Relaxed structures from a DFT study of a Si vacancy near the interface of HfO2 on Si(001)

They can include metastable forms and reference structures, such as a clean host or a free molecule. Learned potentials proposed many of the starting structures, and made any amorphous part.

A periodic cell (H4Hf39O90Si103, charge +1, net moment 1 μB), relaxed in HSE06:
236
Lattice="10.8885 0 0 0 10.8885 0 -0.3885 -0.5417 31.6355" pbc="T T T"
O 1.442 9.457 0.196
O 6.596 9.703 0.17
O 1.232 4.205 0.356
Si 0.226 10.533 0.42
Si 7.694 8.477 0.454
Si 5.532 -0.002 0.607
Si 2.438 3.121 0.598
Si 0.022 5.258 0.674
Si 5.915 5.012 0.763
Si 2.509 8.355 0.762
Si 7.553 3.25 0.854
Si 1.269 1.378 1.737
Si 9.413 9.535 1.747
Si 6.749 6.863 1.938
Si 6.667 1.454 2.038
Si 9.379 4.128 2.029
Si 4.045 4.153 1.954
Si 1.224 6.832 1.963
Si 4.014 9.664 1.975
Si 8.128 0.037 3.201
Si 10.79 2.671 3.215
Si 10.72 8.212 3.229
Si 2.61 0.156 3.276
Si 2.651 5.51 3.277
Si 5.342 8.209 3.266
Si 5.268 2.76 3.382
Si 8.088 5.551 3.376
Si 9.429 1.373 4.617
Si 1.285 4.08 4.569
Si 3.976 6.865 4.636
Si 1.202 9.615 4.55
Si 6.727 9.588 4.57
Si 6.658 4.15 4.669
Si 9.452 6.904 4.694
Si 3.912 1.483 4.769
Si 10.789 5.387 5.947
Si 2.605 8.253 5.916
Si 5.33 0.029 5.95
Si 10.777 0.04 5.983
Si 8.036 2.737 5.953
Si 5.298 5.519 6.039
Si 8.056 8.248 5.979
Si 2.586 2.909 6.151
Si 1.081 6.983 7.147
Si 1.23 1.405 7.341
Si 6.651 1.398 7.322
Si 9.398 4.074 7.315
Si 6.717 6.869 7.305
Si 3.97 9.554 7.302
Si 9.391 9.589 7.335
Si 3.923 4.37 7.593
Si 2.592 0.007 8.637
Si 8.037 5.449 8.63
Si 5.27 8.12 8.636
Si 7.974 -0.005 8.72
Si 10.717 2.698 8.681
Si 5.282 2.761 8.722
Si 10.717 8.166 8.723
Si 3.92 6.54 9.746
Si 3.916 1.334 10.03
Si 9.381 1.329 10.037
Si 6.728 4.072 10.01
Si 9.368 6.748 10.044
Si 1.27 9.503 9.991
Si 6.595 9.472 10.032
Si 1.152 3.99 10.084
Si 2.588 7.981 11.205
Si -0.107 -0.037 11.339
Si 5.285 5.361 11.31
Si 5.231 -0.061 11.381
Si 2.549 2.655 11.405
Si 8.049 2.717 11.37
Si 10.727 5.392 11.413
Si 7.943 8.076 11.359
Si 6.586 1.399 12.622
Si 9.361 9.473 12.573
Si 3.946 4.012 12.702
Si 1.262 6.74 12.692
Si 3.877 9.376 12.692
Si 1.198 1.289 12.791
Si 9.375 4.029 12.801
Si 6.597 6.704 12.762
Si 7.989 0.014 13.796
Si 10.7 8.118 13.921
Si 2.543 -0.117 14.129
Si 5.269 2.666 14.109
Si 2.648 5.382 14.066
Si 5.207 8.044 14.109
Si -0.12 2.691 14.162
Si 7.971 5.338 14.17
Si 6.668 9.557 15.12
Si 9.236 1.29 15.284
Si 9.457 6.739 15.359
Si 1.112 9.379 15.401
Si 3.951 1.249 15.503
Si 1.312 4.062 15.484
Si 6.583 3.994 15.579
Si 3.911 6.684 15.607
Si 8.099 8.309 16.402
Si 10.314 10.561 16.532
Si 1.967 7.571 16.62
Si 5.533 -0.051 16.714
Si 0.315 5.827 16.674
Si 7.665 2.259 16.752
Si 2.897 2.91 16.844
Si 5.122 5.161 17.073
O 9.165 9.448 17.164
O 6.617 1.075 17.271
O 6.971 7.624 17.303
O 4.018 3.964 17.507
H 8.355 2.794 17.948
O 4.976 9.871 17.931
O 10.571 0.38 17.993
H 2.159 7.996 18.023
O 2.319 2.263 18.222
O -0.062 5.378 18.174
O 5.702 5.722 18.495
Hf 5.952 7.968 19.008
Hf 9.206 10.196 19.279
Hf 0.976 1.364 19.43
O 7.694 8.948 19.389
O 1.648 10.262 19.517
O 3.882 7.862 19.55
Hf 3.653 9.971 19.687
O 10.554 2.805 19.757
O 8.557 6.118 19.839
O 8.061 0.855 19.86
O 4.308 1.031 19.927
Hf 10.088 4.824 19.93
O 5.948 2.983 20.024
Hf 3.924 3.14 20.21
O 10.082 8.716 20.287
Hf 6.804 4.923 20.432
O 2.458 4.53 20.468
O 8.482 3.744 20.618
O 5.461 9.692 20.596
O 10.465 0.347 20.749
O 6.492 7.092 20.711
Hf 6.225 0.853 20.759
O 2.069 1.951 21.034
O 4.788 5.027 21.037
Hf 3.308 6.584 21.113
Hf 8.354 7.815 21.149
Hf 9.185 1.98 21.345
O 0.308 5.248 21.514
Hf 0.825 9.546 21.451
O 1.487 7.615 21.56
O 2.913 10.05 21.611
O 7.576 9.873 21.88
O 7.293 1.904 22.158
O 4.022 2.851 22.232
Hf 1.622 3.782 22.258
O 4.389 7.639 22.298
O 9.102 6.33 22.409
O -0.255 2.788 22.532
O 6.872 4.928 22.475
O 5.219 0.441 22.625
Hf 3.174 0.847 22.715
Hf 5.663 9.079 22.731
O 10.147 8.71 22.829
O 3.007 5.403 22.914
Hf 0.122 6.736 22.979
Hf 4.995 4.502 23.21
O 7.381 7.942 23.231
O 1.038 -0.292 23.254
O 9.195 0.736 23.386
O 2 2.225 23.645
Hf 8.584 9.726 23.696
O 0.827 5.014 24.034
Hf 7.797 5.99 24.008
Hf 0.177 1.45 24.067
Hf 6.76 1.475 24.069
O 1.6 7.688 24.328
O 5.993 3.236 24.374
O 6.627 10.341 24.432
O 3.279 -0.277 24.463
O 5.693 5.969 24.501
O 4.944 8.551 24.732
O 9.894 6.627 24.825
Hf 2.583 5.946 24.92
O 3.641 4.2 25.075
O 8.509 4.399 25.197
Hf 1.619 9.555 25.203
O 0.205 2.826 25.524
O 5.096 1.335 25.575
Hf 10.468 4.767 25.747
O 8.822 9.584 25.687
O 0.712 0.38 25.775
O 7.96 1.496 25.751
Hf 4.795 10.257 25.833
O 7.609 7.006 25.851
Hf 5.631 7.224 26.095
Hf 4.331 2.966 26.419
O 1.371 5.586 26.511
O 3.614 6.771 26.486
Hf 9.383 7.746 26.549
O 0.314 8.698 26.701
O 3.054 9.415 26.704
Hf 7.75 3.281 26.835
O 5.886 4.17 26.897
O 6.184 9.169 27.03
Hf 7.993 -0.127 27.279
Hf 0.447 1.803 27.342
O 9.736 3.361 27.342
O 2.462 2.668 27.351
O 9.878 5.965 27.5
O 4.449 0.309 27.926
O 9.806 0.457 27.858
O 7.101 1.707 28.012
Hf 2.237 6.572 28.076
O 6.019 6.737 28.146
O 8.879 8.867 28.204
O 1.407 0.172 28.526
Hf 3.06 9.859 28.64
O 7.787 4.336 28.722
O 3.613 5.263 28.723
Hf -0.114 9.689 28.686
O 4.691 2.938 28.767
Hf 5.796 4.868 28.886
O 1.626 8.382 28.935
Hf 10.025 4.588 29.016
O 6.948 -0.442 29.131
O 0.477 2.93 29.09
Hf 2.449 3.577 29.175
O 1.141 5.304 29.179
Hf 6.384 8.497 29.159
Hf 5.613 1.142 29.256
O 4.451 8.671 29.421
O 10.245 10.227 30.539
O 7.478 7.467 30.557
O 2.74 2.437 30.78
O 5.43 4.844 30.832
O 4.733 0.272 30.893
O 9.782 5.093 30.933
H 7.42 2.318 31.046
H 2.82 7.148 31.266

A periodic cell (H4Hf39O90Si103, charge -1, net moment 1 μB), relaxed in HSE06:
236
Lattice="10.8885 0 0 0 10.8885 0 -0.3885 -0.5417 31.6355" pbc="T T T"
O 6.439 9.605 0.006
O 1.313 9.396 0.204
O 1.125 4.159 0.331
Si 7.597 8.43 0.438
Si 0.144 10.525 0.432
Si 5.33 10.759 0.483
Si 2.364 3.118 0.598
Si 10.827 5.229 0.691
Si 7.407 3.226 0.818
Si 5.798 5.014 0.762
Si 2.378 8.292 0.778
Si 1.196 1.364 1.732
Si 9.297 9.527 1.721
Si 6.484 1.39 1.916
Si 6.642 6.845 1.941
Si 9.251 4.095 2.007
Si 3.938 4.156 1.972
Si 1.118 6.782 2.002
Si 3.891 9.596 1.978
Si 7.98 0.023 3.144
Si 10.694 2.658 3.2
Si 10.599 8.189 3.218
Si 2.516 0.132 3.274
Si 2.556 5.484 3.328
Si 5.238 8.169 3.288
Si 5.162 2.719 3.358
Si 7.953 5.516 3.383
Si 1.12 9.573 4.531
Si 9.305 1.353 4.574
Si 1.181 4.044 4.599
Si 6.631 9.57 4.563
Si 6.5 4.131 4.709
Si 3.886 6.833 4.692
Si 9.348 6.85 4.675
Si 3.81 1.466 4.775
Si 5.247 0.021 5.949
Si 10.664 -0.002 5.931
Si 7.947 2.733 5.94
Si 10.719 5.425 5.941
Si 2.486 8.223 5.926
Si 7.963 8.21 5.958
Si 2.507 2.893 6.186
Si 5.09 5.439 6.173
Si 1.142 1.341 7.291
Si 6.55 1.42 7.325
Si 9.361 4.048 7.285
Si 1.17 6.82 7.261
Si 6.631 6.818 7.289
Si 3.909 9.511 7.286
Si 9.311 9.553 7.32
Si 3.562 4.427 7.908
Si 2.545 -0.018 8.611
Si 8.005 5.426 8.605
Si 5.264 8.131 8.645
Si 10.692 8.144 8.643
Si 7.936 0.018 8.685
Si 10.705 2.681 8.661
Si 5.169 2.791 8.73
Si 1.408 4.013 9.746
Si 3.952 6.52 9.72
Si 3.904 1.278 10.025
Si 9.377 1.314 10.008
Si 6.701 4.051 9.994
Si 9.397 6.713 9.992
Si 1.246 9.452 9.958
Si 6.621 9.463 10.009
Si -0.014 5.324 11.221
Si 2.626 7.966 11.168
Si -0.1 -0.058 11.309
Si 2.531 2.645 11.331
Si 8.057 2.706 11.341
Si 5.314 5.383 11.31
Si 7.978 8.043 11.323
Si 5.25 -0.09 11.369
Si 9.376 9.451 12.548
Si 6.601 1.389 12.605
Si 3.953 3.989 12.649
Si 1.285 6.706 12.621
Si 9.467 4.033 12.694
Si 3.891 9.358 12.675
Si 1.221 1.28 12.751
Si 6.645 6.686 12.754
Si 8.009 -0.001 13.776
Si -0.157 8.087 13.875
Si 2.669 5.364 14.027
Si 2.57 -0.119 14.104
Si -0.091 2.684 14.121
Si 5.279 2.663 14.084
Si 8.055 5.327 14.115
Si 5.242 8.03 14.088
Si 6.695 9.546 15.112
Si 9.271 1.279 15.255
Si 9.505 6.728 15.344
Si 1.14 9.36 15.365
Si 3.978 1.24 15.498
Si 6.631 3.99 15.532
Si 1.345 4.052 15.467
Si 3.944 6.664 15.575
Si 8.147 8.305 16.381
Si 10.354 10.556 16.515
Si 2.011 7.564 16.598
Si 5.572 -0.054 16.706
Si 7.699 2.253 16.715
Si 0.36 5.822 16.667
Si 2.942 2.913 16.837
Si 5.174 5.158 17.05
O 9.2 9.452 17.167
O 6.653 1.075 17.268
O 7.037 7.622 17.313
O 4.076 3.956 17.511
H 8.387 2.796 17.912
O 10.621 0.377 17.987
H 2.211 8.004 17.997
O 5.033 9.873 17.951
O 2.367 2.293 18.243
O -0.021 5.39 18.181
O 5.747 5.723 18.486
Hf 5.996 7.974 18.985
Hf 9.241 10.211 19.273
Hf 1.015 1.379 19.422
O 7.724 8.968 19.4
O 1.699 10.286 19.535
O 3.931 7.884 19.567
Hf 3.707 9.991 19.697
O 10.593 2.82 19.766
O 8.098 0.871 19.877
O 4.348 1.056 19.934
Hf 10.137 4.842 19.934
O 8.604 6.135 19.861
O 5.982 3 20.057
Hf 3.951 3.162 20.201
O 10.112 8.744 20.305
Hf 6.843 4.944 20.437
O 2.496 4.561 20.478
O 8.523 3.761 20.626
O 5.499 9.73 20.632
O 10.504 0.368 20.749
O 6.528 7.103 20.701
Hf 6.263 0.886 20.777
O 2.1 1.973 21.04
O 4.826 5.056 21.044
Hf 3.358 6.619 21.13
Hf 8.378 7.839 21.157
Hf 9.23 1.997 21.354
O 0.347 5.273 21.53
Hf 0.869 9.581 21.466
O 1.531 7.645 21.574
O 2.961 10.071 21.626
O 7.623 9.894 21.895
O 7.342 1.92 22.187
O 4.036 2.893 22.234
Hf 1.672 3.81 22.268
O 4.442 7.665 22.323
O 9.148 6.367 22.43
O -0.211 2.814 22.542
O 6.911 4.95 22.489
O 5.249 0.485 22.647
Hf 3.199 0.869 22.732
Hf 5.704 9.124 22.759
O 3.045 5.442 22.93
O 10.207 8.746 22.858
Hf 0.169 6.769 22.994
O 1.098 -0.231 23.249
Hf 5.025 4.538 23.216
O 7.416 7.962 23.233
O 9.253 0.754 23.402
O 2.045 2.265 23.667
Hf 8.629 9.753 23.713
Hf 7.846 6.014 24.023
Hf 0.221 1.485 24.084
Hf 6.784 1.492 24.096
O 0.872 5.051 24.06
O 1.647 7.734 24.348
O 5.976 3.243 24.386
O 6.682 10.36 24.425
O 3.32 -0.25 24.489
O 5.747 5.991 24.522
O 9.945 6.656 24.846
O 4.984 8.593 24.767
Hf 2.62 5.996 24.95
O 3.676 4.251 25.095
O 8.552 4.426 25.232
Hf 1.671 9.587 25.266
O 0.254 2.864 25.544
O 5.137 1.341 25.615
O 8.862 9.616 25.708
O 0.747 0.413 25.789
O 7.987 1.518 25.774
Hf 10.523 4.81 25.778
O 7.665 7.056 25.842
Hf 4.792 10.277 25.903
Hf 5.691 7.257 26.109
Hf 4.384 3.002 26.413
O 3.668 6.838 26.491
O 1.422 5.668 26.553
Hf 9.431 7.782 26.573
O 0.358 8.727 26.725
O 3.063 9.508 26.789
Hf 7.813 3.287 26.874
O 5.947 4.168 26.92
O 6.232 9.194 27.06
Hf 8.027 -0.138 27.323
Hf 0.496 1.833 27.364
O 2.526 2.697 27.361
O 9.793 3.397 27.366
O 9.909 6 27.521
O 9.839 0.501 27.864
O 4.517 0.315 27.963
O 7.126 1.693 28.045
Hf 2.352 6.669 28.125
O 6.125 6.729 28.131
O 8.927 8.91 28.219
O 1.446 0.228 28.557
O 3.689 5.281 28.681
Hf -0.06 9.735 28.716
O 4.747 2.941 28.805
O 7.835 4.325 28.751
Hf 3.13 9.941 28.816
Hf 5.86 4.88 28.912
Hf 10.107 4.636 29.04
O 1.648 8.468 28.994
O 0.544 2.987 29.09
O 6.947 -0.457 29.197
Hf 2.514 3.624 29.183
O 1.221 5.372 29.195
O 4.368 8.442 29.25
Hf 6.346 8.479 29.199
Hf 5.659 1.157 29.302
O 7.446 7.404 30.545
O 10.228 10.274 30.535
O 4.432 -0.01 30.671
O 2.737 2.482 30.798
O 5.369 4.871 30.825
O 9.767 5.129 30.926
H 7.226 2.323 30.973
H 2.689 7.099 31.269

A periodic cell (H4Hf39O90Si103), relaxed in HSE06:
236
Lattice="10.8885 0 0 0 10.8885 0 -0.3885 -0.5417 31.6355" pbc="T T T"
O 6.48 9.58 0.037
O 1.37 9.353 0.232
O 1.197 4.126 0.332
Si 7.625 8.394 0.434
Si 0.196 10.48 0.436
Si 5.37 10.722 0.512
Si 2.425 3.072 0.588
Si 0.008 5.192 0.687
Si 7.444 3.186 0.822
Si 5.833 4.976 0.762
Si 2.439 8.267 0.824
Si 1.269 1.315 1.73
Si 9.339 9.482 1.708
Si 6.518 1.354 1.931
Si 6.669 6.806 1.938
Si 9.317 4.045 1.973
Si 3.985 4.109 1.976
Si 1.179 6.741 2.029
Si 3.95 9.545 2.063
Si 8.011 -0.034 3.13
Si 10.749 2.6 3.168
Si 10.648 8.165 3.212
Si 2.572 0.122 3.328
Si 8.038 5.494 3.319
Si 5.206 2.686 3.371
Si 2.609 5.422 3.353
Si 5.27 8.045 3.37
Si 9.396 1.267 4.527
Si 1.198 9.505 4.545
Si 1.179 4.022 4.589
Si 6.662 4.056 4.628
Si 9.355 6.849 4.646
Si 6.644 9.533 4.56
Si 3.963 6.616 4.835
Si 3.833 1.522 4.851
Si 10.721 -0.062 5.921
Si 5.27 0.007 5.938
Si 8.072 2.66 5.869
Si 10.704 5.426 5.892
Si 2.547 8.121 5.939
Si 7.977 8.192 5.952
Si 2.46 2.98 6.279
Si 5.349 5.138 6.268
Si 6.667 1.375 7.244
Si 1.133 1.342 7.29
Si 9.375 4.048 7.256
Si 1.186 6.73 7.264
Si 6.674 6.777 7.295
Si 3.915 9.499 7.265
Si 9.357 9.506 7.306
Si 5.345 3.004 8.348
Si 2.495 5.093 8.37
Si 2.572 0.017 8.579
Si 10.649 2.653 8.648
Si 8.083 5.464 8.614
Si 5.237 8.085 8.603
Si 10.744 8.136 8.647
Si 7.961 -0.034 8.659
Si 3.934 1.509 9.784
Si 3.89 6.575 9.812
Si 6.703 4.112 9.916
Si 1.253 9.509 9.943
Si 9.328 1.308 10.01
Si 1.143 4.003 9.969
Si 9.393 6.79 10.014
Si 6.564 9.475 9.97
Si 5.211 0.052 11.227
Si 2.578 8.046 11.214
Si -0.121 -0.034 11.3
Si 2.551 2.676 11.303
Si 8.003 2.733 11.305
Si 5.296 5.379 11.292
Si 7.933 8.099 11.316
Si 10.738 5.412 11.359
Si 9.35 9.485 12.544
Si 6.565 1.421 12.574
Si 3.882 9.475 12.62
Si 1.211 1.314 12.719
Si 3.935 4.019 12.652
Si 9.367 4.052 12.731
Si 6.607 6.724 12.73
Si 1.26 6.759 12.666
Si 7.979 0.038 13.756
Si 10.69 8.13 13.896
Si 2.653 5.398 14.03
Si 5.213 8.103 14.04
Si 2.545 -0.072 14.092
Si -0.118 2.714 14.098
Si 5.255 2.683 14.074
Si 7.986 5.365 14.133
Si 6.675 9.581 15.097
Si 9.245 1.31 15.241
Si 9.465 6.755 15.349
Si 1.114 9.405 15.361
Si 3.953 1.273 15.489
Si 6.585 4.017 15.535
Si 1.313 4.082 15.451
Si 3.924 6.722 15.549
Si 8.114 8.337 16.38
Si 10.325 10.59 16.513
Si 1.983 7.6 16.581
Si 5.545 -0.028 16.698
Si 7.675 2.286 16.707
Si 0.331 5.848 16.661
Si 2.906 2.941 16.824
Si 5.138 5.2 17.039
O 6.632 1.103 17.245
O 9.176 9.478 17.152
O 6.991 7.661 17.296
O 4.024 4.009 17.469
H 8.366 2.824 17.905
O 5.006 9.901 17.933
O 10.598 0.399 17.981
H 2.199 8.028 17.981
O 2.343 2.3 18.217
O -0.03 5.402 18.171
O 5.715 5.751 18.472
Hf 5.983 7.985 19.001
Hf 9.236 10.215 19.276
Hf 1.011 1.386 19.424
O 7.727 8.963 19.394
O 1.687 10.291 19.523
O 3.917 7.891 19.562
Hf 3.694 9.998 19.692
O 10.586 2.824 19.761
O 8.089 0.871 19.872
O 4.344 1.06 19.934
Hf 10.131 4.843 19.932
O 8.595 6.132 19.852
O 5.982 3.005 20.046
Hf 3.954 3.164 20.224
O 10.112 8.743 20.299
Hf 6.842 4.941 20.447
O 2.495 4.561 20.48
O 8.522 3.762 20.632
O 5.499 9.723 20.61
O 10.498 0.37 20.746
O 6.526 7.102 20.704
Hf 6.257 0.88 20.777
O 2.099 1.977 21.035
O 4.826 5.052 21.049
Hf 3.351 6.616 21.129
Hf 8.381 7.838 21.157
Hf 9.224 1.997 21.356
O 0.343 5.268 21.526
Hf 0.863 9.576 21.462
O 1.527 7.641 21.571
O 2.952 10.07 21.616
O 7.622 9.883 21.891
O 7.335 1.915 22.186
O 4.043 2.881 22.241
Hf 1.663 3.807 22.271
O 4.436 7.665 22.318
O 9.146 6.359 22.423
O -0.217 2.808 22.544
O 6.912 4.935 22.492
O 5.247 0.466 22.643
Hf 3.197 0.857 22.737
O 10.203 8.738 22.85
Hf 5.706 9.113 22.757
O 3.045 5.437 22.927
Hf 0.167 6.763 22.992
O 1.097 -0.241 23.248
Hf 5.024 4.53 23.222
O 7.419 7.953 23.235
O 9.245 0.748 23.404
O 2.041 2.256 23.661
Hf 8.627 9.742 23.716
Hf 7.852 6.002 24.023
Hf 0.219 1.474 24.083
Hf 6.791 1.481 24.101
O 0.872 5.041 24.055
O 1.644 7.726 24.346
O 5.966 3.227 24.395
O 6.683 10.35 24.424
O 3.323 -0.261 24.491
O 5.754 5.98 24.52
O 9.946 6.643 24.843
O 4.99 8.579 24.763
Hf 2.621 5.988 24.945
O 3.68 4.246 25.088
O 8.556 4.41 25.235
Hf 1.676 9.575 25.265
O 0.261 2.85 25.544
O 5.147 1.323 25.622
O 8.868 9.602 25.71
O 0.749 0.399 25.787
O 7.992 1.504 25.781
Hf 10.527 4.794 25.775
O 7.67 7.041 25.843
Hf 4.802 10.26 25.902
Hf 5.696 7.241 26.108
Hf 4.402 2.996 26.401
O 1.427 5.651 26.548
O 3.674 6.82 26.488
Hf 9.434 7.764 26.573
O 0.363 8.714 26.729
O 3.072 9.486 26.787
Hf 7.827 3.269 26.884
O 5.965 4.154 26.921
O 6.24 9.176 27.059
Hf 8.037 -0.15 27.329
Hf 0.51 1.817 27.363
O 2.541 2.681 27.353
O 9.809 3.381 27.372
O 9.92 5.984 27.523
O 9.851 0.484 27.872
O 4.526 0.288 27.974
O 7.136 1.677 28.058
Hf 2.359 6.641 28.12
O 6.133 6.708 28.128
O 8.933 8.892 28.222
O 1.46 0.204 28.552
O 3.704 5.261 28.682
Hf -0.045 9.712 28.703
O 4.762 2.921 28.798
O 7.85 4.308 28.763
Hf 3.139 9.91 28.808
Hf 5.873 4.859 28.91
Hf 10.127 4.618 29.04
O 1.663 8.438 28.993
O 0.564 2.964 29.095
O 6.959 -0.476 29.201
Hf 2.538 3.597 29.177
O 1.239 5.346 29.194
Hf 6.368 8.457 29.189
Hf 5.664 1.133 29.308
O 4.396 8.434 29.267
O 7.456 7.366 30.543
O 10.279 10.229 30.544
O 4.464 -0.034 30.716
O 2.787 2.439 30.786
O 5.385 4.829 30.83
O 9.826 5.112 30.939
H 7.252 2.267 30.984
H 2.784 7.087 31.33
